Relaxed structures: Sr2SiS4

One point defect at a time was put into Sr2SiS4: Si vacancy; Li interstitial. The perfect cell has 28 atoms. Its lattice was held, and the atoms relaxed.

Sr2SiS4 (Ama2), relaxed in r2SCAN+D3(BJ)-ATM:
{"group": "Ama2", "cell": {"a": 9.711, "b": 10.12, "c": 7.091}, "sites": [["S", "4b", 0.25, 0.0881, 0.8224], ["S", "4b", 0.25, 0.423, 0.7463], ["S", "8c", 0.07, 0.2844, 0.1334], ["Si", "4b", 0.25, 0.2748, 0.9625], ["Sr", "4a", 0, 0, 0.0008], ["Sr", "4b", 0.25, 0.1859, 0.4478]]}

A neutral Si vacancy in Sr2SiS4 (Ama2), 28-atom cell, relaxed in HSE06:
27
Lattice="0 0 7.1068 9.7983 0 0 0 10.233 0" pbc="T T T"
Sr 2.45 6.784 0.032
S 0.742 3.074 0.673
S 4.157 3.074 0.673
S 5.604 7.203 1.157
S 9.093 7.203 1.157
S 2.45 9.443 1.209
S 7.349 0.759 1.622
S 7.349 4.149 2.23
Sr 2.45 1.662 2.722
Si 7.349 2.24 3.17
Sr 7.349 8.457 3.207
Sr 4.98 5.075 3.615
Sr 9.718 5.075 3.615
S 2.45 7.896 3.742
S 5.605 2.123 4.374
S 9.092 2.123 4.374
S 0.722 7.685 4.92
S 4.177 7.685 4.92
S 2.45 4.442 5.018
S 7.349 5.763 5.433
S 2.45 1.065 5.474
S 7.349 9.083 5.986
Si 2.45 2.904 6.502
Sr 7.349 3.057 6.679
Sr 0.139 10.17 6.848
Sr 4.76 10.17 6.848
Si 7.349 7.216 7.017

A neutral Si vacancy in Sr2SiS4 (Ama2), 28-atom cell, relaxed in PBEsol:
27
Lattice="0 0 7.0403 9.6576 0 0 0 10.0564 0" pbc="T T T"
S 0.701 3.035 0.704
S 4.128 3.035 0.704
S 5.488 7.083 1.136
S 8.998 7.083 1.136
S 2.414 9.232 1.276
S 7.243 0.717 1.58
S 7.243 4.115 2.17
Sr 2.414 1.665 2.773
Si 7.243 2.208 3.129
Sr 7.243 8.276 3.198
Sr 4.88 5.018 3.52
Sr 9.607 5.018 3.52
S 2.414 7.846 3.681
S 5.485 2.083 4.33
S 9.001 2.083 4.33
S 2.414 4.33 4.931
S 0.646 7.582 4.875
S 4.183 7.582 4.875
S 7.243 5.657 5.315
S 2.414 0.963 5.481
S 7.243 8.97 5.918
Si 2.414 2.829 6.469
Sr 7.243 2.996 6.586
Si 7.243 7.088 6.929
Sr 0.113 9.974 6.857
Sr 4.716 9.974 6.857
Sr 2.414 6.623 7.009

A neutral Si vacancy in Sr2SiS4 (Ama2), 28-atom cell, relaxed in r2SCAN:
27
Lattice="0 0 7.116 9.7768 0 0 0 10.2047 0" pbc="T T T"
Sr 2.444 6.736 0.015
S 0.734 3.099 0.686
S 4.154 3.099 0.686
S 5.583 7.176 1.151
S 9.082 7.176 1.151
S 2.444 9.403 1.243
S 7.333 0.745 1.619
S 7.333 4.135 2.224
Sr 2.444 1.674 2.769
Si 7.333 2.228 3.169
Sr 7.333 8.417 3.226
Sr 4.952 5.076 3.578
Sr 9.713 5.076 3.578
S 2.444 7.91 3.739
S 5.582 2.101 4.37
S 9.083 2.101 4.37
S 0.692 7.681 4.922
S 4.196 7.681 4.922
S 2.444 4.41 5.003
S 7.333 5.743 5.424
S 2.444 1.047 5.521
S 7.333 9.062 5.994
Si 2.444 2.9 6.524
Sr 7.333 3.046 6.676
Sr 0.125 10.132 6.886
Sr 4.763 10.132 6.886
Si 7.333 7.19 7.018

A neutral Si vacancy in Sr2SiS4 (Ama2), 28-atom cell, relaxed in r2SCAN+D3(BJ)-ATM:
27
Lattice="0 0 7.0912 9.7108 0 0 0 10.1201 0" pbc="T T T"
Sr 2.428 6.657 0.02
S 0.721 3.104 0.688
S 4.134 3.104 0.688
S 5.534 7.113 1.148
S 9.032 7.113 1.148
S 2.428 9.322 1.257
S 7.283 0.726 1.599
S 7.283 4.105 2.204
Sr 2.428 1.673 2.776
Si 7.283 2.202 3.15
Sr 7.283 8.346 3.224
Sr 4.91 5.041 3.546
Sr 9.656 5.041 3.546
S 2.428 7.85 3.731
S 5.532 2.064 4.346
S 9.034 2.064 4.346
S 0.676 7.625 4.912
S 4.179 7.625 4.912
S 2.428 4.371 4.968
S 7.283 5.688 5.393
S 2.428 1.026 5.515
S 7.283 8.995 5.972
Si 2.428 2.882 6.505
Sr 7.283 3.013 6.641
Sr 0.12 10.048 6.881
Sr 4.736 10.048 6.881
Si 7.283 7.125 6.992

A neutral Li interstitial in Sr2SiS4 (Ama2), 28-atom cell, spin-polarized, relaxed in HSE06:
29
Lattice="0 0 7.1068 9.7983 0 0 0 10.233 0" pbc="T T T"
S 0.806 2.745 0.619
S 8.992 7.488 0.619
Sr 4.899 0 0.667
S 4.262 2.94 0.853
S 5.536 7.293 0.853
S 7.586 0.877 1.575
S 2.212 9.356 1.575
S 7.565 4.29 2.12
S 2.234 5.943 2.12
Sr 2.322 1.885 3.009
Sr 7.476 8.348 3.009
Si 7.495 2.389 3.08
Si 2.304 7.844 3.08
Sr 4.899 5.117 3.172
Sr 0 5.117 3.759
S 5.713 2.353 4.225
S 4.085 7.88 4.225
Li 4.899 0 4.415
S 9.165 2.25 4.41
S 0.634 7.983 4.41
S 2.593 4.252 5.12
S 7.205 5.981 5.12
S 2.805 0.803 5.684
S 6.993 9.43 5.684
Si 2.605 2.73 6.629
Sr 7.251 3.224 6.593
Sr 2.548 7.009 6.593
Si 7.193 7.503 6.629
Sr 0 0 6.669

A neutral Li interstitial in Sr2SiS4 (Ama2), 28-atom cell, spin-polarized, relaxed in PBEsol (doubtful):
29
Lattice="0 0 7.0403 9.6576 0 0 0 10.0564 0" pbc="T T T"
S 0.729 2.743 0.591
S 8.928 7.314 0.591
Sr 4.829 0 0.653
S 4.207 2.883 0.887
S 5.451 7.173 0.887
S 7.478 0.782 1.558
S 2.18 9.275 1.558
S 7.496 4.252 2.075
S 2.161 5.805 2.075
Sr 2.196 1.908 2.995
Si 7.387 2.344 3.03
Si 2.271 7.713 3.03
Sr 7.462 8.148 2.995
Sr 4.829 5.028 3.105
Sr 0 5.028 3.814
S 5.567 2.273 4.126
S 4.091 7.783 4.126
S 9.036 2.184 4.399
S 0.621 7.873 4.399
Li 4.829 0 4.484
S 2.595 4.224 5.061
S 7.062 5.832 5.061
S 2.768 0.749 5.616
S 6.89 9.307 5.616
Sr 7.088 3.127 6.528
Sr 2.57 6.929 6.528
Sr 0 0 6.599
Si 2.553 2.682 6.567
Si 7.104 7.374 6.567

A neutral Li interstitial in Sr2SiS4 (Ama2), 28-atom cell, spin-polarized, relaxed in r2SCAN:
29
Lattice="0 0 7.116 9.7768 0 0 0 10.2047 0" pbc="T T T"
S 0.794 2.762 0.617
S 8.982 7.443 0.617
Sr 4.888 0 0.668
S 4.263 2.944 0.852
S 5.514 7.26 0.852
S 7.578 0.855 1.584
S 2.199 9.349 1.584
S 7.558 4.28 2.116
S 2.218 5.924 2.116
Sr 2.314 1.899 3.017
Sr 7.463 8.306 3.017
Si 7.483 2.38 3.081
Si 2.294 7.825 3.081
Sr 4.888 5.102 3.165
Sr 0 5.102 3.779
S 5.693 2.34 4.22
S 4.084 7.864 4.22
Li 4.888 0 4.429
S 9.153 2.228 4.416
S 0.623 7.977 4.416
S 2.597 4.256 5.13
S 7.179 5.948 5.13
S 2.8 0.799 5.691
S 6.977 9.405 5.691
Si 2.599 2.731 6.64
Sr 7.236 3.203 6.601
Sr 2.541 7.002 6.601
Si 7.178 7.473 6.64
Sr 0 0 6.677

A neutral Li interstitial in Sr2SiS4 (Ama2), 28-atom cell, spin-polarized, relaxed in r2SCAN+D3(BJ)-ATM:
29
Lattice="0 0 7.0912 9.7108 0 0 0 10.1201 0" pbc="T T T"
S 0.778 2.761 0.615
S 8.933 7.359 0.615
Sr 4.855 0 0.661
S 4.246 2.932 0.848
S 5.464 7.189 0.848
S 7.533 0.831 1.58
S 2.177 9.29 1.58
S 7.515 4.252 2.105
S 2.196 5.868 2.105
Sr 2.301 1.897 3.007
Sr 7.41 8.223 3.007
Si 7.435 2.355 3.071
Si 2.276 7.765 3.071
Sr 4.855 5.06 3.152
Sr 0 5.06 3.779
S 5.646 2.316 4.206
S 4.065 7.804 4.206
Li 4.855 0 4.418
S 9.104 2.194 4.401
S 0.606 7.926 4.401
S 2.588 4.237 5.111
S 7.122 5.883 5.111
S 2.781 0.787 5.668
S 6.93 9.333 5.668
Si 2.581 2.716 6.617
Sr 7.194 3.165 6.58
Sr 2.517 6.955 6.58
Si 7.129 7.404 6.617
Sr 0 0 6.653
